Relaxed structures from a DFT study of the aqueous equilibrium [Y(H2O)8]³⁺ + HPO4²⁻ ⇌ [Y(HPO4)(H2O)7]⁺ + H2O; ligand, in any protonation state: phosphate

They can include metastable forms and fragments. Learned potentials proposed many of the starting structures.

A dissolved species (15 H, 11 O, 1 P and 1 Y atoms, charge +1, singlet), relaxed in B3LYP-D4 in a continuum of water:
28
pbc="F F F"
Y 0.433 0.091 -0.379
O -1.588 -0.833 -0.034
P -2.273 -0.924 1.349
O -1.364 -1.652 2.331
O -3.563 -1.896 1.186
O -2.736 0.455 1.787
O 2.798 -0.133 0.2
O 1.427 2.127 -1.242
O 0.744 -2.216 0.381
O -0.9 1.952 0.464
O -0.872 0.605 -2.356
O 1.555 -0.826 -2.288
O 0.652 0.151 2.054
H 0.083 -2.349 1.096
H 2.184 -1.553 -2.155
H -1.316 2.489 -0.228
H 0.446 1 2.474
H -1.831 0.62 -2.203
H 2.966 0.014 1.145
H 1.349 2.928 -0.7
H -4.27 -1.505 0.647
H -1.652 1.54 0.98
H -0.014 -0.498 2.409
H 1.002 -1.083 -3.043
H 2.35 2.102 -1.541
H -0.666 1.422 -2.836
H 3.45 0.411 -0.27
H 1.604 -2.438 0.77

A dissolved species (17 H, 12 O, 1 P and 1 Y atoms, charge +1, singlet), relaxed in B3LYP-D4 in a continuum of water:
31
pbc="F F F"
Y -0.031 0.347 0.424
O 0.88 -1.479 -0.569
P 0.408 -2.148 -1.877
O 1.15 -3.59 -1.979
O -1.075 -2.492 -1.778
O 0.799 -1.304 -3.077
O -2.005 0.834 1.787
O 0.787 1.105 -1.847
O 0.523 1.964 2.23
O 0.578 -0.856 2.456
O 2.397 0.613 0.607
O -1.831 0.096 -1.214
O -1.451 -1.764 0.875
O -0.645 2.653 -0.157
H 2.101 -3.516 -2.16
H -2.866 0.791 1.341
H -1.981 1.697 2.228
H 1.677 1.487 -1.815
H 0.866 0.285 -2.411
H 1.191 1.694 2.879
H 0.793 2.846 1.928
H 0.115 -1.709 2.394
H 1.519 -1.07 2.559
H 2.877 0.204 -0.131
H 2.752 1.513 0.685
H -1.76 0.691 -1.977
H -1.779 -0.822 -1.583
H -2.388 -1.634 1.087
H -1.437 -2.235 0.006
H -1.466 3.02 0.207
H -0.696 2.777 -1.118

A dissolved species (13 H, 10 O, 1 P and 1 Y atoms, charge +1, singlet), relaxed in B3LYP-D4 in a continuum of water:
25
pbc="F F F"
Y 0.075 -0.551 0.048
O -1.16 0.643 -1.347
P -1.153 2.1 -1.865
O -1.602 2.892 -0.482
O 0.264 2.552 -2.193
O -2.184 2.37 -2.923
O 1.712 0.796 -0.958
O -1.25 -2.177 -1.103
O -0.702 1.205 1.452
O 1.816 -0.439 1.723
O 1.594 -2.276 -0.616
O -0.88 -1.828 1.821
H 1.275 -3.166 -0.834
H -1.027 1.972 0.921
H 2.218 0.427 1.897
H -1.049 -2.777 1.707
H 1.265 1.561 -1.459
H -1.387 -3.069 -0.746
H -1.515 3.858 -0.541
H -2.116 -1.878 -1.424
H 2.445 1.169 -0.446
H 1.643 -0.828 2.595
H -0.575 -1.717 2.736
H -0.119 1.56 2.141
H 2.411 -2.399 -0.105

A dissolved species (11 H, 9 O, 1 P and 1 Y atoms, charge +1, singlet), relaxed in B3LYP-D4 in a continuum of water:
22
pbc="F F F"
Y 0.042 0.212 0.172
O -1.208 -1.711 0.31
P -1.143 -2.092 -1.187
O -0.286 -0.948 -1.786
O -0.246 -3.447 -1.202
O -2.44 -2.361 -1.883
O 0.808 2.167 1.334
O 2.245 -0.644 0.081
O -2.066 1.275 0.301
O 0.609 1.761 -1.551
O 0.223 -0.41 2.467
H 0.278 1.56 -2.442
H 0.122 -1.351 2.682
H -2.849 0.833 -0.065
H 2.694 -0.735 -0.775
H 0.507 2.345 2.24
H -0.383 -3.985 -1.999
H 0.949 -0.083 3.022
H 2.924 -0.362 0.715
H 0.859 3.031 0.895
H 0.538 2.723 -1.446
H -2.177 2.222 0.118

A dissolved species with 12 outer waters (41 H, 24 O, 1 P and 1 Y atoms, charge +1, singlet), relaxed in B3LYP-D4 in a continuum of water:
67
pbc="F F F"
Y -0.347 0.769 1.079
O 0.598 -0.804 -0.343
P 0.738 -0.855 -1.878
O 1.33 -2.295 -2.262
O -0.631 -0.784 -2.545
O 1.718 0.229 -2.331
O -2.15 1.268 2.542
O 1.542 1.74 -0.114
O 0.578 2.374 2.665
O 0.889 -0.432 2.751
O 3.727 0.416 1.089
O -1.92 0.753 -0.77
O -1.526 -1.27 1.391
O -0.911 3.132 0.509
H 2.262 -2.469 -1.905
H -3.078 0.945 2.392
H -2.221 2.16 2.913
H 1.626 2.701 -0.198
H 1.672 1.342 -1.018
H 1.467 2.177 3.045
H 0.635 3.259 2.273
H 1.35 -1.209 2.357
H 1.594 0.067 3.22
H 3.413 -0.499 1.192
H 2.955 0.894 0.709
H -2.022 1.628 -1.212
H -1.543 0.166 -1.482
H -2.162 -1.501 2.11
H -1.804 -1.763 0.58
H -1.661 3.489 1.01
H -1.143 3.271 -0.438
O -0.997 1.488 -4.108
H -0.905 0.648 -3.598
H -0.077 1.672 -4.405
O 1.74 1.633 -4.617
H 1.791 1.104 -3.776
H 2.176 2.473 -4.413
O -4.323 -0.571 -0.455
H -3.52 -0.019 -0.605
H -3.969 -1.476 -0.514
O 4.378 -0.08 -1.681
H 3.443 0.066 -1.968
H 4.368 0.182 -0.739
O -4.593 0.207 2.112
H -5.425 0.68 2.266
H -4.603 -0.094 1.163
O 3.698 -2.707 -1.199
H 3.372 -2.645 -0.276
H 4.089 -1.815 -1.378
O -1.73 3.139 -2.125
H -2.527 3.617 -2.397
H -1.437 2.607 -2.92
O -2.202 -2.587 -0.938
H -1.577 -3.346 -0.899
H -1.776 -1.985 -1.586
O -3.368 -1.921 3.315
H -3.07 -1.704 4.212
H -3.954 -1.176 3.05
O 2.16 -2.309 1.181
H 1.805 -3.2 1.324
H 1.538 -1.864 0.542
O 2.895 1.288 3.554
H 3.504 1.381 4.301
H 3.429 1.028 2.765
O -0.08 -4.408 -0.983
H 0.314 -4.478 -0.1
H 0.458 -3.726 -1.439

A dissolved species with 12 outer waters (39 H, 23 O, 1 P and 1 Y atoms, charge +1, singlet), relaxed in B3LYP-D4 in a continuum of water:
64
pbc="F F F"
Y 0.898 0.332 0.154
O -1.191 -0.456 0.617
P -2.198 -0.144 1.744
O -1.729 -0.716 3.071
O -3.559 -0.932 1.389
O -2.481 1.359 1.776
O 3.237 0.277 0.896
O 2.198 2.157 -0.837
O 1.232 -1.914 0.864
O -0.167 2.42 0.671
O -0.45 0.665 -1.786
O 1.967 -0.818 -1.711
O 0.743 0.503 2.658
H 0.693 -2.392 1.544
H 2.702 -1.379 -1.365
H -0.405 2.96 -0.123
H 0.407 1.365 3.002
H -1.33 1.027 -1.529
H 3.376 0.148 1.873
H 1.764 3.017 -0.942
H -3.879 -0.791 0.458
H -1.028 2.189 1.096
H 0.031 -0.115 2.951
H 1.339 -1.452 -2.162
H 2.58 1.946 -1.722
H -0.123 1.26 -2.501
H 3.68 1.107 0.658
H 2.078 -2.374 0.74
O 3.876 -2.142 -0.261
H 4.771 -2.419 -0.508
H 3.968 -1.28 0.2
O -0.481 -3.038 2.612
H -0.19 -3.478 3.424
H -0.95 -2.203 2.896
O 3.226 -0.191 3.535
H 2.28 0.075 3.441
H 3.625 0.472 4.118
O -0.978 3.817 -1.582
H -1.781 3.258 -1.592
H -0.438 3.468 -2.32
O -4.141 -0.717 -1.251
H -3.421 -1.365 -1.452
H -4.957 -1.081 -1.627
O -2.709 -3.752 1.032
H -1.9 -3.674 1.585
H -3.18 -2.918 1.219
O 0.477 2.47 -3.663
H 1.386 2.098 -3.718
H 0.106 2.403 -4.556
O -2.924 1.785 -1.033
H -3.476 1.003 -1.248
H -2.849 1.759 -0.053
O 0.292 -2.582 -2.821
H 0.021 -2.341 -3.72
H -0.535 -2.521 -2.274
O -1.885 -2.275 -1.235
H -2.144 -3.003 -0.627
H -1.574 -1.578 -0.598
O 2.876 1.197 -3.283
H 3.748 1.091 -3.691
H 2.64 0.331 -2.867
O -0.865 2.495 3.764
H -1.552 2.162 3.14
H -0.749 3.428 3.528
